Relaxed structures: NbGe2 on GaAs(110)

The contact is strained to fit the semiconductor's face, in one or more orientations, and the learned potential PET-MAD chose the terminations. DFT then relaxed each cell, with the semiconductor's middle held.

A periodic cell with two interfaces (As46Ga46Ge38Nb22), relaxed in r2SCAN:
152
Lattice="4.0097 5.6706 0 -8.0194 5.6706 0 -1.8303 4.1265 45.2374" pbc="T T T"
Ga -2.005 2.835 0
Ga 2.005 2.835 0
As -4.01 4.253 0
As 0 4.253 0
Ga -2.005 8.506 0
As -4.01 9.924 0
Ga -4.01 5.671 2.005
Ga 0 5.671 2.005
As -6.015 7.088 2.005
As -2.005 7.088 2.005
As 2.005 7.088 2.005
Ga -4.01 11.341 2.005
Ga -2.005 2.835 4.01
As -4.01 4.253 4.01
As 0 4.253 4.01
Ga -6.015 8.506 4.01
Ga -2.005 8.506 4.01
As -4.01 9.924 4.01
Ga -4.01 5.671 6.015
Ga 0 5.671 6.015
As -6.015 7.088 6.015
As -2.005 7.088 6.015
As 2.005 7.088 6.015
Ga -4.01 11.341 6.015
Ga -2.047 2.81 7.997
As -0.039 4.209 8.002
As -3.993 4.277 8.014
Ga -6.014 8.505 8.042
As -3.988 9.898 7.989
Ga -1.968 8.488 8.07
As 1.912 6.96 9.912
Ga -4.017 11.379 9.912
Ga -0.087 5.544 10.045
Ga -3.938 5.732 9.981
As -5.984 7.062 10.043
As -1.954 7.178 10.191
Ga -2.264 2.613 11.922
As -0.072 3.821 11.883
As -4.073 10.042 11.908
As -3.909 4.414 12.011
Ga -5.882 8.393 12.126
Ga -1.998 8.76 12.238
Ga -2.8 5.719 13.831
As 1.239 6.831 13.905
As -0.384 4.962 13.993
Ga -4.853 11.007 14
As -5.463 8 14.629
As -2.079 8.401 14.702
Ga -7.571 6.851 15.597
Ge -3.774 4.128 15.654
Nb 0.713 3.817 16.211
Nb -3.471 6.732 16.22
Nb -0.044 7.283 16.22
Nb -4.049 9.772 16.198
Ge -1.635 2.651 16.857
Ge -5.769 5.431 17.003
Ge 2.008 5.75 17.431
Ge -1.374 5.223 17.45
Ge -5.391 8.021 17.692
Ge -2.101 8.552 17.699
Nb -3.719 4.056 18.383
Nb -7.733 6.919 18.398
Ge 0.599 3.911 18.975
Ge 0.008 7.069 18.973
Ge -4.079 9.959 19.032
Ge -3.389 6.639 19.062
Ge -1.712 2.647 19.695
Ge -5.737 5.465 19.754
Nb -1.379 5.247 20.47
Nb -5.394 8.068 20.484
Nb -2.053 8.533 20.477
Nb -6.064 11.387 20.484
Ge -3.713 4.043 21.226
Ge -7.741 6.905 21.223
Ge -3.373 6.639 21.923
Ge -0.069 7.131 21.921
Ge -7.381 9.484 21.925
Ge -4.085 9.979 21.928
Nb -1.716 2.635 22.611
Nb -5.727 5.466 22.629
Ge -1.403 5.254 23.324
Ge -5.412 8.087 23.325
Ge -2.031 8.522 23.325
Ge -6.051 11.366 23.333
Ge 0.283 9.715 24.026
Ge -3.726 12.56 24.026
Nb -3.4 6.64 24.733
Nb -0.038 7.117 24.782
Nb -7.385 9.482 24.788
Nb -4.074 9.964 24.768
Ge 2.299 8.294 25.513
Ge -1.738 11.142 25.54
Ge -1.334 5.231 26.237
Ge -5.385 8.089 26.204
Ge -2.091 8.539 26.184
Ge -6.069 11.364 26.267
Nb 0.286 9.707 26.863
Nb -3.715 12.568 26.978
Ge -3.469 6.609 27.527
Ge -7.448 9.528 27.715
Ge -0.004 7.124 27.754
Ge -3.985 9.949 27.766
Ge 2.26 8.323 28.269
Ge -1.714 11.089 28.311
Nb -5.387 8.013 28.901
Nb -2.039 8.406 28.907
Nb -1.509 5.331 29.01
Nb -6.011 11.298 29.093
Ga 0.206 9.714 29.802
Ge -3.7 12.882 29.889
As -3.527 6.748 30.506
Ga -1.31 3.401 30.931
As 0.21 5.566 31.064
Ga -6.07 9.38 31.132
Ga -2.245 9.512 31.201
As -4.093 11.091 31.476
Ga -3.791 7.003 33.039
Ga 0.15 6.919 33.158
As 2.146 8.347 33.204
As -5.888 8.289 33.283
As -1.8 8.407 33.325
Ga -3.916 12.586 33.388
As -3.826 5.585 35.115
Ga -1.848 4.157 35.18
As 0.181 5.53 35.189
Ga -5.856 9.759 35.239
Ga -1.79 9.82 35.287
As -3.844 11.15 35.324
Ga 0.185 6.947 37.205
Ga -3.823 6.955 37.18
As -5.842 8.358 37.238
As -1.809 8.37 37.244
Ga -3.85 12.639 37.247
As -5.846 14.065 37.192
Ga -1.83 4.126 39.223
As -3.835 5.544 39.223
Ga -5.84 9.797 39.223
Ga -1.83 9.797 39.223
As -7.845 11.215 39.223
As -3.835 11.215 39.223
Ga -3.835 6.962 41.228
Ga 0.175 6.962 41.228
As -5.84 8.379 41.228
As -1.83 8.379 41.228
Ga -3.835 12.632 41.228
As -5.84 14.05 41.228
Ga -1.83 4.126 43.232
As -3.835 5.544 43.232
Ga -5.84 9.797 43.232
Ga -1.83 9.797 43.232
As -7.845 11.215 43.232
As -3.835 11.215 43.232
